Relaxed structures from a DFT study of these cases:
- a 2-atom Rh cluster on Pt(111)
- a single Rh adatom on Pt(111)
- a 3-atom Rh cluster on Pt(111)
- a 4-atom Rh cluster on Pt(111)
- a 5-atom Rh cluster on Pt(111)
- a 6-atom Rh cluster on Pt(111)

They can include metastable forms and reference structures, such as a clean host or a free molecule. Learned potentials proposed many of the starting structures, and made any amorphous part.

A slab (Pt64Rh5, net moment 6 μB), relaxed in RPBE with the first 32 atoms held:
69
Lattice="11.2939 0 0 5.6469 9.7808 0 0 0 25.7336" pbc="T T F"
Pt 1.412 0.815 2.034
Pt 4.235 0.815 2.034
Pt 7.059 0.815 2.034
Pt 9.883 0.815 2.034
Pt 2.824 3.26 2.034
Pt 5.647 3.26 2.034
Pt 8.471 3.26 2.034
Pt 11.294 3.26 2.034
Pt 4.235 5.705 2.034
Pt 7.059 5.705 2.034
Pt 9.883 5.705 2.034
Pt 12.706 5.705 2.034
Pt 5.647 8.15 2.034
Pt 8.471 8.15 2.034
Pt 11.294 8.15 2.034
Pt 14.117 8.15 2.034
Pt 2.824 1.631 4.339
Pt 5.647 1.631 4.339
Pt 8.471 1.631 4.339
Pt 11.294 1.631 4.339
Pt 4.235 4.076 4.339
Pt 7.059 4.076 4.339
Pt 9.883 4.076 4.339
Pt 12.706 4.076 4.339
Pt 5.647 6.521 4.339
Pt 8.471 6.521 4.339
Pt 11.294 6.521 4.339
Pt 14.117 6.521 4.339
Pt 7.059 8.966 4.339
Pt 9.883 8.966 4.339
Pt 12.706 8.966 4.339
Pt 15.529 8.966 4.339
Pt 0.005 0 6.647
Pt 2.813 0.002 6.64
Pt 8.469 -0.001 6.616
Pt 1.42 2.43 6.619
Pt 4.241 2.439 6.637
Pt 9.844 2.44 6.602
Pt 7.061 2.452 6.636
Pt 2.838 4.887 6.618
Pt 5.638 4.895 6.64
Pt 11.267 4.905 6.592
Pt 4.235 7.328 6.646
Pt 7.051 7.338 6.627
Pt 12.689 7.37 6.601
Pt 11.287 9.773 6.636
Pt 8.457 4.897 6.657
Pt 9.867 7.341 6.657
Pt 11.272 3.205 8.756
Pt 12.74 5.748 8.756
Pt 4.258 0.783 8.971
Pt 7.055 0.812 8.956
Pt 9.86 0.783 8.96
Pt 2.93 3.194 8.986
Pt 5.682 3.248 8.97
Pt 7.01 5.719 8.976
Pt 9.775 5.763 8.98
Pt 5.632 8.154 8.979
Pt 8.43 8.178 8.976
Pt 14.129 8.18 8.959
Pt 1.417 0.772 9.065
Pt 8.425 3.244 9.058
Pt 4.271 5.714 9.064
Pt 11.28 8.192 9.057
Rh 12.457 2.725 11.003
Rh 10.195 4.029 10.991
Rh 13.746 4.957 11.002
Rh 11.486 6.266 10.991
Rh 11.965 4.499 12.793

A slab (Pt64Rh5, net moment 4.1 μB), relaxed in PBEsol with the first 32 atoms held:
69
Lattice="11.0829 0 0 5.5415 9.5981 0 0 0 25.2529" pbc="T T F"
Pt 1.386 0.799 1.996
Pt 4.156 0.799 1.996
Pt 6.927 0.799 1.996
Pt 9.698 0.799 1.996
Pt 2.771 3.199 1.996
Pt 5.542 3.199 1.996
Pt 8.312 3.199 1.996
Pt 11.083 3.199 1.996
Pt 4.156 5.599 1.996
Pt 6.927 5.599 1.996
Pt 9.698 5.599 1.996
Pt 12.469 5.599 1.996
Pt 5.542 7.998 1.996
Pt 8.312 7.998 1.996
Pt 11.083 7.998 1.996
Pt 13.853 7.998 1.996
Pt 2.771 1.6 4.258
Pt 5.542 1.6 4.258
Pt 8.312 1.6 4.258
Pt 11.083 1.6 4.258
Pt 4.156 4 4.258
Pt 6.927 4 4.258
Pt 9.698 4 4.258
Pt 12.469 4 4.258
Pt 5.542 6.399 4.258
Pt 8.312 6.399 4.258
Pt 11.083 6.399 4.258
Pt 13.853 6.399 4.258
Pt 6.927 8.799 4.258
Pt 9.698 8.799 4.258
Pt 12.469 8.799 4.258
Pt 15.239 8.799 4.258
Pt 0.004 0 6.528
Pt 2.76 0.002 6.522
Pt 1.397 2.383 6.493
Pt 4.167 2.391 6.511
Pt 6.929 2.405 6.516
Pt 9.657 2.392 6.479
Pt 2.79 4.795 6.493
Pt 5.533 4.805 6.522
Pt 8.295 4.805 6.532
Pt 11.053 4.815 6.464
Pt 4.155 7.192 6.528
Pt 6.918 7.202 6.508
Pt 9.683 7.209 6.532
Pt 12.453 7.237 6.479
Pt 11.078 9.592 6.516
Pt 13.855 9.596 6.501
Pt 11.065 3.156 8.58
Pt 12.495 5.633 8.58
Pt 4.177 0.771 8.802
Pt 6.925 0.797 8.787
Pt 9.68 0.777 8.801
Pt 2.875 3.135 8.806
Pt 5.574 3.189 8.801
Pt 6.883 5.612 8.808
Pt 9.594 5.655 8.804
Pt 5.527 8.002 8.81
Pt 8.275 8.024 8.809
Pt 13.861 8.02 8.801
Pt 1.389 0.76 8.896
Pt 8.271 3.184 8.887
Pt 4.189 5.609 8.895
Pt 11.072 8.037 8.887
Rh 12.225 2.676 10.772
Rh 10.002 3.956 10.767
Rh 13.489 4.864 10.771
Rh 11.269 6.151 10.766
Rh 11.746 4.414 12.51

A slab (Pt64Rh6, net moment 14.2 μB), relaxed in r2SCAN+rVV10 with the first 32 atoms held:
70
Lattice="11.1036 0 0 5.5518 9.616 0 0 0 25.3" pbc="T T F"
Pt 1.388 0.801 2
Pt 4.164 0.801 2
Pt 6.94 0.801 2
Pt 9.716 0.801 2
Pt 2.776 3.205 2
Pt 5.552 3.205 2
Pt 8.328 3.205 2
Pt 11.104 3.205 2
Pt 4.164 5.609 2
Pt 6.94 5.609 2
Pt 9.716 5.609 2
Pt 12.492 5.609 2
Pt 5.552 8.013 2
Pt 8.328 8.013 2
Pt 11.104 8.013 2
Pt 13.879 8.013 2
Pt 2.776 1.603 4.266
Pt 5.552 1.603 4.266
Pt 8.328 1.603 4.266
Pt 11.104 1.603 4.266
Pt 4.164 4.007 4.266
Pt 6.94 4.007 4.266
Pt 9.716 4.007 4.266
Pt 12.492 4.007 4.266
Pt 5.552 6.411 4.266
Pt 8.328 6.411 4.266
Pt 11.104 6.411 4.266
Pt 13.879 6.411 4.266
Pt 6.94 8.815 4.266
Pt 9.716 8.815 4.266
Pt 12.492 8.815 4.266
Pt 15.267 8.815 4.266
Pt 2.775 0.014 6.512
Pt 5.55 -0.001 6.536
Pt 1.397 2.414 6.528
Pt 4.154 2.413 6.529
Pt 6.931 2.407 6.508
Pt 9.722 2.408 6.506
Pt 5.535 4.81 6.528
Pt 8.324 4.81 6.534
Pt 11.116 4.812 6.528
Pt 4.157 7.197 6.528
Pt 6.924 7.203 6.511
Pt 9.727 7.205 6.512
Pt 12.494 7.199 6.529
Pt 5.551 9.612 6.534
Pt 13.877 9.607 6.509
Pt 2.775 4.808 6.581
Pt 8.327 8.013 8.644
Pt 6.985 0.828 8.822
Pt 9.674 0.827 8.818
Pt 1.308 0.868 8.801
Pt 4.245 0.867 8.805
Pt 5.553 3.203 8.829
Pt 8.329 3.157 8.818
Pt 11.101 3.205 8.826
Pt 6.919 5.506 8.801
Pt 9.733 5.507 8.801
Pt 5.451 8.048 8.801
Pt 13.878 8.017 8.829
Pt 11.201 8.052 8.805
Pt 2.775 3.241 8.925
Pt 4.127 5.589 8.927
Pt 12.522 5.591 8.925
Rh 8.326 6.53 10.822
Rh 7.041 8.754 10.822
Rh 9.61 8.754 10.824
Rh 2.774 1.431 10.858
Rh 5.697 6.495 10.854
Rh 10.953 6.495 10.858

A slab (Pt64Rh6, net moment 17.3 μB), relaxed in r2SCAN+rVV10 with the first 32 atoms held:
70
Lattice="11.1036 0 0 5.5518 9.616 0 0 0 25.3" pbc="T T F"
Pt 1.388 0.801 2
Pt 4.164 0.801 2
Pt 6.94 0.801 2
Pt 9.716 0.801 2
Pt 2.776 3.205 2
Pt 5.552 3.205 2
Pt 8.328 3.205 2
Pt 11.104 3.205 2
Pt 4.164 5.609 2
Pt 6.94 5.609 2
Pt 9.716 5.609 2
Pt 12.492 5.609 2
Pt 5.552 8.013 2
Pt 8.328 8.013 2
Pt 11.104 8.013 2
Pt 13.879 8.013 2
Pt 2.776 1.603 4.266
Pt 5.552 1.603 4.266
Pt 8.328 1.603 4.266
Pt 11.104 1.603 4.266
Pt 4.164 4.007 4.266
Pt 6.94 4.007 4.266
Pt 9.716 4.007 4.266
Pt 12.492 4.007 4.266
Pt 5.552 6.411 4.266
Pt 8.328 6.411 4.266
Pt 11.104 6.411 4.266
Pt 13.879 6.411 4.266
Pt 6.94 8.815 4.266
Pt 9.716 8.815 4.266
Pt 12.492 8.815 4.266
Pt 15.267 8.815 4.266
Pt 2.772 0.001 6.531
Pt 5.569 0.047 6.501
Pt 11.099 0.002 6.528
Pt 4.159 2.411 6.529
Pt 12.487 2.402 6.545
Pt 2.803 4.792 6.514
Pt 5.543 4.807 6.529
Pt 8.296 4.769 6.5
Pt 11.11 4.793 6.502
Pt 6.937 7.214 6.531
Pt 9.694 7.224 6.487
Pt 12.507 7.214 6.502
Pt 15.267 7.216 6.545
Pt 8.327 -0.001 6.553
Pt 6.962 2.391 6.561
Pt 9.716 2.404 6.553
Pt 9.633 5.602 8.653
Pt 12.451 5.632 8.684
Pt 11.067 8.088 8.653
Pt 1.394 0.788 8.84
Pt 4.16 0.819 8.83
Pt 9.719 0.797 8.841
Pt 5.59 3.181 8.831
Pt 6.922 5.6 8.829
Pt 5.564 8.009 8.839
Pt 11.081 3.119 8.857
Pt 2.842 3.163 8.862
Pt 4.232 5.57 8.862
Pt 8.258 8.052 8.894
Pt 13.941 8.073 8.856
Pt 6.949 0.826 8.97
Pt 8.31 3.183 8.97
Rh 9.946 7.077 10.749
Rh 12.533 4.12 10.811
Rh 13.802 6.316 10.812
Rh 9.992 4.456 10.907
Rh 12.24 8.347 10.908
Rh 11.707 6.061 12.223

A slab (Pt64Rh6, net moment 3.5 μB), relaxed in RPBE with the first 32 atoms held:
70
Lattice="11.2939 0 0 5.6469 9.7808 0 0 0 25.7336" pbc="T T F"
Pt 1.412 0.815 2.034
Pt 4.235 0.815 2.034
Pt 7.059 0.815 2.034
Pt 9.883 0.815 2.034
Pt 2.824 3.26 2.034
Pt 5.647 3.26 2.034
Pt 8.471 3.26 2.034
Pt 11.294 3.26 2.034
Pt 4.235 5.705 2.034
Pt 7.059 5.705 2.034
Pt 9.883 5.705 2.034
Pt 12.706 5.705 2.034
Pt 5.647 8.15 2.034
Pt 8.471 8.15 2.034
Pt 11.294 8.15 2.034
Pt 14.117 8.15 2.034
Pt 2.824 1.631 4.339
Pt 5.647 1.631 4.339
Pt 8.471 1.631 4.339
Pt 11.294 1.631 4.339
Pt 4.235 4.076 4.339
Pt 7.059 4.076 4.339
Pt 9.883 4.076 4.339
Pt 12.706 4.076 4.339
Pt 5.647 6.521 4.339
Pt 8.471 6.521 4.339
Pt 11.294 6.521 4.339
Pt 14.117 6.521 4.339
Pt 7.059 8.966 4.339
Pt 9.883 8.966 4.339
Pt 12.706 8.966 4.339
Pt 15.529 8.966 4.339
Pt 2.824 0.017 6.622
Pt 1.426 2.461 6.635
Pt 4.221 2.461 6.635
Pt 7.051 2.451 6.609
Pt 9.891 2.451 6.609
Pt 5.627 4.896 6.635
Pt 8.471 4.895 6.648
Pt 11.315 4.896 6.635
Pt 4.229 7.316 6.635
Pt 7.045 7.328 6.622
Pt 9.897 7.328 6.622
Pt 12.712 7.317 6.636
Pt 5.651 9.779 6.648
Pt 11.291 9.78 6.647
Pt 14.118 9.772 6.609
Pt 2.824 4.891 6.707
Pt 8.47 8.151 8.771
Pt 1.308 0.889 8.938
Pt 4.341 0.888 8.938
Pt 7.047 5.579 8.938
Pt 9.894 5.579 8.938
Pt 5.532 8.205 8.938
Pt 11.41 8.207 8.939
Pt 7.116 0.849 8.956
Pt 9.828 0.848 8.956
Pt 8.471 3.197 8.955
Pt 5.646 3.261 8.965
Pt 11.296 3.262 8.965
Pt 14.118 8.151 8.966
Pt 2.824 3.299 9.096
Pt 4.202 5.687 9.096
Pt 12.739 5.688 9.096
Rh 2.825 1.358 11.006
Rh 8.471 6.623 10.965
Rh 5.884 6.658 11.007
Rh 11.057 6.658 11.006
Rh 7.147 8.915 10.965
Rh 9.796 8.916 10.965

A slab (Pt64Rh6), relaxed in PBEsol with the first 32 atoms held:
70
Lattice="11.0829 0 0 5.5415 9.5981 0 0 0 25.2529" pbc="T T F"
Pt 1.386 0.799 1.996
Pt 4.156 0.799 1.996
Pt 6.927 0.799 1.996
Pt 9.698 0.799 1.996
Pt 2.771 3.199 1.996
Pt 5.542 3.199 1.996
Pt 8.312 3.199 1.996
Pt 11.083 3.199 1.996
Pt 4.156 5.599 1.996
Pt 6.927 5.599 1.996
Pt 9.698 5.599 1.996
Pt 12.469 5.599 1.996
Pt 5.542 7.998 1.996
Pt 8.312 7.998 1.996
Pt 11.083 7.998 1.996
Pt 13.853 7.998 1.996
Pt 2.771 1.6 4.258
Pt 5.542 1.6 4.258
Pt 8.312 1.6 4.258
Pt 11.083 1.6 4.258
Pt 4.156 4 4.258
Pt 6.927 4 4.258
Pt 9.698 4 4.258
Pt 12.469 4 4.258
Pt 5.542 6.399 4.258
Pt 8.312 6.399 4.258
Pt 11.083 6.399 4.258
Pt 13.853 6.399 4.258
Pt 6.927 8.799 4.258
Pt 9.698 8.799 4.258
Pt 12.469 8.799 4.258
Pt 15.239 8.799 4.258
Pt 0 0.001 6.516
Pt 2.771 0.018 6.499
Pt 5.542 0.001 6.515
Pt 1.399 2.418 6.512
Pt 4.143 2.418 6.512
Pt 6.92 2.404 6.491
Pt 9.705 2.404 6.491
Pt 5.519 4.802 6.512
Pt 8.312 4.799 6.516
Pt 11.106 4.802 6.512
Pt 4.147 7.179 6.512
Pt 6.912 7.19 6.499
Pt 9.713 7.19 6.499
Pt 12.478 7.179 6.512
Pt 13.854 9.59 6.491
Pt 2.771 4.8 6.589
Pt 8.312 7.999 8.609
Pt 6.978 0.83 8.788
Pt 9.647 0.83 8.788
Pt 1.285 0.871 8.759
Pt 4.257 0.871 8.758
Pt 8.312 3.141 8.788
Pt 5.542 3.2 8.8
Pt 11.083 3.2 8.8
Pt 6.916 5.477 8.759
Pt 9.708 5.477 8.759
Pt 13.854 7.999 8.8
Pt 5.431 8.051 8.759
Pt 11.194 8.051 8.759
Pt 2.771 3.232 8.925
Pt 4.128 5.583 8.925
Pt 12.496 5.584 8.925
Rh 8.312 6.495 10.742
Rh 7.009 8.751 10.742
Rh 9.616 8.752 10.741
Rh 2.771 1.32 10.792
Rh 5.785 6.539 10.792
Rh 10.841 6.539 10.792

A slab (Pt64Rh6, net moment 7.5 μB), relaxed in RPBE with the first 32 atoms held:
70
Lattice="11.2939 0 0 5.6469 9.7808 0 0 0 25.7336" pbc="T T F"
Pt 1.412 0.815 2.034
Pt 4.235 0.815 2.034
Pt 7.059 0.815 2.034
Pt 9.883 0.815 2.034
Pt 2.824 3.26 2.034
Pt 5.647 3.26 2.034
Pt 8.471 3.26 2.034
Pt 11.294 3.26 2.034
Pt 4.235 5.705 2.034
Pt 7.059 5.705 2.034
Pt 9.883 5.705 2.034
Pt 12.706 5.705 2.034
Pt 5.647 8.15 2.034
Pt 8.471 8.15 2.034
Pt 11.294 8.15 2.034
Pt 14.117 8.15 2.034
Pt 2.824 1.631 4.339
Pt 5.647 1.631 4.339
Pt 8.471 1.631 4.339
Pt 11.294 1.631 4.339
Pt 4.235 4.076 4.339
Pt 7.059 4.076 4.339
Pt 9.883 4.076 4.339
Pt 12.706 4.076 4.339
Pt 5.647 6.521 4.339
Pt 8.471 6.521 4.339
Pt 11.294 6.521 4.339
Pt 14.117 6.521 4.339
Pt 7.059 8.966 4.339
Pt 9.883 8.966 4.339
Pt 12.706 8.966 4.339
Pt 15.529 8.966 4.339
Pt 2.823 0 6.642
Pt 11.293 0.001 6.632
Pt 5.666 0.052 6.603
Pt 4.229 2.457 6.64
Pt 8.435 4.849 6.603
Pt 2.855 4.873 6.624
Pt 5.635 4.892 6.64
Pt 11.304 4.872 6.612
Pt 7.059 7.338 6.642
Pt 9.859 7.35 6.594
Pt 12.728 7.337 6.612
Pt 8.469 0.002 6.657
Pt 7.08 2.434 6.685
Pt 9.88 2.447 6.657
Pt 12.702 2.442 6.655
Pt 15.531 7.341 6.655
Pt 9.788 5.707 8.775
Pt 12.662 5.731 8.811
Pt 11.246 8.233 8.775
Pt 1.424 0.796 8.982
Pt 4.23 0.845 8.972
Pt 9.888 0.813 8.972
Pt 2.88 3.22 9.032
Pt 5.673 3.247 8.978
Pt 11.272 3.152 9.005
Pt 4.3 5.678 9.032
Pt 7.031 5.697 8.972
Pt 5.67 8.151 8.982
Pt 14.201 8.226 9.005
Pt 7.064 0.844 9.124
Pt 8.449 3.243 9.124
Pt 8.404 8.19 9.063
Rh 10.164 7.174 10.908
Rh 12.683 4.233 10.967
Rh 13.969 6.463 10.967
Rh 10.137 4.536 11.062
Rh 12.435 8.517 11.061
Rh 11.906 6.168 12.425

A slab (Pt64Rh6, net moment 3.4 μB), relaxed in PBEsol with the first 32 atoms held:
70
Lattice="11.0829 0 0 5.5415 9.5981 0 0 0 25.2529" pbc="T T F"
Pt 1.386 0.799 1.996
Pt 4.156 0.799 1.996
Pt 6.927 0.799 1.996
Pt 9.698 0.799 1.996
Pt 2.771 3.199 1.996
Pt 5.542 3.199 1.996
Pt 8.312 3.199 1.996
Pt 11.083 3.199 1.996
Pt 4.156 5.599 1.996
Pt 6.927 5.599 1.996
Pt 9.698 5.599 1.996
Pt 12.469 5.599 1.996
Pt 5.542 7.998 1.996
Pt 8.312 7.998 1.996
Pt 11.083 7.998 1.996
Pt 13.853 7.998 1.996
Pt 2.771 1.6 4.258
Pt 5.542 1.6 4.258
Pt 8.312 1.6 4.258
Pt 11.083 1.6 4.258
Pt 4.156 4 4.258
Pt 6.927 4 4.258
Pt 9.698 4 4.258
Pt 12.469 4 4.258
Pt 5.542 6.399 4.258
Pt 8.312 6.399 4.258
Pt 11.083 6.399 4.258
Pt 13.853 6.399 4.258
Pt 6.927 8.799 4.258
Pt 9.698 8.799 4.258
Pt 12.469 8.799 4.258
Pt 15.239 8.799 4.258
Pt 2.765 0.004 6.524
Pt 8.308 0.006 6.533
Pt 11.078 0.003 6.511
Pt 5.558 0.056 6.48
Pt 1.384 2.396 6.532
Pt 4.151 2.409 6.519
Pt 9.691 2.402 6.533
Pt 2.807 4.779 6.501
Pt 5.531 4.8 6.519
Pt 8.273 4.758 6.48
Pt 11.094 4.778 6.487
Pt 4.159 7.203 6.532
Pt 6.922 7.202 6.524
Pt 9.668 7.217 6.465
Pt 12.492 7.201 6.487
Pt 6.944 2.39 6.566
Pt 9.615 5.612 8.593
Pt 12.43 5.622 8.637
Pt 11.03 8.065 8.592
Pt 1.382 0.793 8.814
Pt 4.146 0.824 8.808
Pt 9.69 0.805 8.805
Pt 11.049 3.095 8.833
Pt 5.559 3.19 8.808
Pt 6.901 5.597 8.808
Pt 5.547 8.006 8.814
Pt 13.928 8.082 8.833
Pt 2.821 3.161 8.864
Pt 4.215 5.576 8.864
Pt 8.224 8.05 8.889
Pt 6.92 0.826 8.954
Pt 8.287 3.194 8.954
Rh 12.429 4.161 10.74
Rh 13.695 6.354 10.74
Rh 9.888 7.09 10.669
Rh 9.938 4.489 10.828
Rh 12.165 8.346 10.827
Rh 11.618 6.091 12.086
